Relaxed structures: I41/amd YSi2(001) on Cmcm Sr3Sn2O7(100)

2 cells of YSi2(001) on 1 of Sr3Sn2O7(100), with [110] along [001]; the film is strained by +3.6% and +2.1% in the plane and −4.4% along its normal. The learned potential PET-MAD placed the film on the substrate, for up to three pairs of terminations. DFT then relaxed up to 6 Å on each side of the interface, with the rest of the substrate held and the rest of the film rigid, and the same atoms of each slab alone.

The interface (28 O, 16 Si, 8 Sn, 12 Sr and 8 Y atoms), relaxed in r2SCAN+rVV10:
72
Lattice="5.7091 0 0 0 5.7909 0 0 0 48" pbc="T T F"
O 1.438 1.78 7.414
O 4.27 4.007 7.414
Sr 4.271 1.554 7.635
Sr 1.43 4.234 7.636
O 5.701 0.005 9.158
O 2.845 5.782 9.172
Sn 1.426 1.437 9.413
Sn 4.282 4.35 9.413
O 0.005 2.9 9.723
O 2.86 2.887 9.731
O 1.421 1.052 11.432
Sr 4.281 1.466 11.443
Sr 1.431 4.325 11.441
O 4.282 4.738 11.432
O 0 2.896 13.153
O 2.854 2.896 13.153
Sn 1.427 1.442 13.449
Sn 4.282 4.349 13.449
O 0 0 13.691
O 2.854 0 13.691
Sr 4.282 1.51 15.264
Sr 1.427 4.281 15.264
O 1.427 1.758 15.475
O 4.282 4.033 15.475
O 4.282 1.137 17.647
O 1.427 4.654 17.647
Sr 1.427 1.386 17.858
Sr 4.282 4.405 17.858
O 0 2.896 19.431
O 2.854 2.896 19.431
Sn 4.282 1.453 19.673
Sn 1.427 4.338 19.673
O 0 0 19.969
O 2.854 0 19.969
Sr 1.375 1.432 21.686
O 4.338 1.834 21.704
O 1.479 3.959 21.704
Sr 4.23 4.361 21.688
O 2.692 0.188 23.471
O 5.546 5.606 23.479
Sn 4.309 1.456 23.715
Sn 1.455 4.338 23.715
O 0.196 2.722 24.016
O 3.052 3.072 24.012
Sr 1.576 1.431 25.659
Sr 4.431 4.362 25.658
O 4.231 1.096 25.771
O 1.386 4.701 25.771
Si 4.357 1.384 27.587
Si 1.508 4.389 27.582
Y 1.492 1.447 29.185
Y 4.354 4.31 29.182
Si 4.351 1.42 30.126
Si 1.504 4.329 30.124
Si 2.933 2.878 31.372
Si 0.079 5.773 31.369
Y 0.083 2.873 32.542
Y 2.938 5.769 32.539
Si 2.938 2.872 33.684
Si 0.084 5.768 33.684
Si 1.513 1.426 34.835
Si 4.367 4.322 34.835
Y 4.367 1.422 35.953
Y 1.512 4.317 35.953
Si 1.514 1.417 37.122
Si 4.368 4.313 37.122
Si 0.095 2.872 38.305
Si 2.949 5.767 38.305
Y 2.94 2.874 39.51
Y 0.086 5.769 39.51
Si 0.08 2.876 40.58
Si 2.934 5.772 40.58

The strained slab of I41/amd YSi2(001) alone (16 Si and 8 Y atoms), relaxed in r2SCAN+rVV10:
24
Lattice="5.7091 0 0 0 5.7909 0 0 0 25.92" pbc="T T F"
Si 4.373 1.434 6.684
Si 1.519 4.33 6.684
Y 1.519 1.434 7.788
Y 4.374 4.329 7.788
Si 4.375 1.433 8.943
Si 1.52 4.329 8.943
Si 2.946 2.88 10.104
Si 0.092 5.775 10.104
Y 0.092 2.881 11.29
Y 2.946 5.776 11.29
Si 2.946 2.881 12.384
Si 0.092 5.776 12.384
Si 1.521 1.435 13.535
Si 4.375 4.33 13.535
Y 4.375 1.43 14.653
Y 1.52 4.326 14.653
Si 1.522 1.426 15.822
Si 4.376 4.321 15.822
Si 0.103 2.88 17.006
Si 2.957 5.776 17.006
Y 2.948 2.883 18.21
Y 0.094 5.778 18.21
Si 0.088 2.885 19.28
Si 2.942 5.78 19.28
